Relaxed crystal structures

Ca2PtRhO6 (C2/m), relaxed in r2SCAN:
{"group": "C2/m", "cell": {"a": 9.876, "b": 3.125, "c": 7.289, "beta": 90.41}, "sites": [["Ca", "4i", 0.249, 0, 0.2572], ["Pt", "2a", 0, 0, 0], ["Rh", "2c", 0, 0, 0.5], ["O", "4i", 0.0775, 0, 0.7475], ["O", "4i", 0.3703, 0, 0.9554], ["O", "4i", 0.3726, 0, 0.5513]]}

RhO3 (R-3c), relaxed in r2SCAN:
{"group": "R-3c", "cell": {"a": 4.764, "c": 12.486}, "sites": [["Rh", "6b", 0, 0, 0], ["O", "18e", 0.6685, 0, 0.25]]}

Ca3RhO6 (P21/c), relaxed in r2SCAN:
{"group": "P2_1/n", "cell": {"a": 5.5, "b": 5.806, "c": 7.938, "beta": 89.79}, "sites": [["Rh", "2a", 0, 0, 0], ["Ca", "2d", 0, 0, 0.5], ["Ca", "4e", 0.5188, 0.9363, 0.2459], ["O", "4e", 0.1161, 0.0515, 0.2262], ["O", "4e", 0.7166, 0.1775, 0.0524], ["O", "4e", 0.1694, 0.2767, 0.9298]]}

Ca2RhO4 (Pbam), relaxed in r2SCAN:
{"group": "Pbam", "cell": {"a": 5.7, "b": 9.39, "c": 3.206}, "sites": [["Rh", "2a", 0, 0, 0], ["Ca", "4h", 0.0826, 0.3172, 0.5], ["O", "4h", 0.2124, 0.0475, 0.5], ["O", "4g", 0.3696, 0.3034, 0]]}

Pt2RhO6 (Pnnm), relaxed in r2SCAN:
{"group": "Pnnm", "cell": {"a": 4.437, "b": 4.588, "c": 9.382}, "sites": [["Rh", "2a", 0, 0, 0], ["Pt", "4e", 0, 0, 0.3328], ["O", "4g", 0.274, 0.3351, 0], ["O", "8h", 0.2697, 0.3461, 0.3339]]}

Ca3RhO6 (R-3c), relaxed in r2SCAN:
{"group": "R-3c", "cell": {"a": 9.057, "c": 11.139}, "sites": [["Rh", "6b", 0, 0, 0], ["Ca", "18e", 0.3493, 0, 0.25], ["O", "36f", 0.1893, 0.0289, 0.0962]]}

CaRhO3 (Cmcm), relaxed in r2SCANh:
{"group": "Cmcm", "cell": {"a": 3.095, "b": 9.829, "c": 7.24}, "sites": [["Ca", "4c", 0, 0.2505, 0.25], ["Rh", "4a", 0, 0, 0], ["O", "4c", 0, 0.924, 0.25], ["O", "8f", 0, 0.6263, 0.0515]]}

Ca2PtRhO6 (P21/m), relaxed in r2SCAN:
{"group": "P2_1/m", "cell": {"a": 6.26, "b": 7.305, "c": 5.171, "beta": 107.72}, "sites": [["Rh", "2a", 0, 0, 0], ["Pt", "2b", 0.5, 0, 0], ["Ca", "2e", 0.122, 0.25, 0.4963], ["Ca", "2e", 0.6278, 0.25, 0.502], ["O", "2e", 0.9636, 0.25, 0.8498], ["O", "2e", 0.4576, 0.25, 0.8316], ["O", "4f", 0.3131, 0.0499, 0.2529], ["O", "4f", 0.8138, 0.049, 0.2562]]}

Ca2PtRhO6 (P21/c), relaxed in r2SCAN:
{"group": "P2_1/a", "cell": {"a": 6.258, "b": 7.295, "c": 5.17, "beta": 107.65}, "sites": [["Rh", "2a", 0, 0, 0], ["Pt", "2c", 0.5, 0, 0], ["Ca", "4e", 0.1248, 0.2488, 0.4987], ["O", "4e", 0.9615, 0.247, 0.8447], ["O", "4e", 0.314, 0.0482, 0.2565], ["O", "4e", 0.8144, 0.0484, 0.257]]}

Ca2PtRhO6 (P21/c), relaxed in r2SCAN:
{"group": "P2_1/n", "cell": {"a": 5.31, "b": 5.632, "c": 7.635, "beta": 89.77}, "sites": [["Rh", "2a", 0, 0, 0], ["Pt", "2d", 0, 0, 0.5], ["Ca", "4e", 0.521, 0.9327, 0.2504], ["O", "4e", 0.1089, 0.0405, 0.2481], ["O", "4e", 0.6916, 0.1967, 0.0543], ["O", "4e", 0.1875, 0.3042, 0.9468]]}
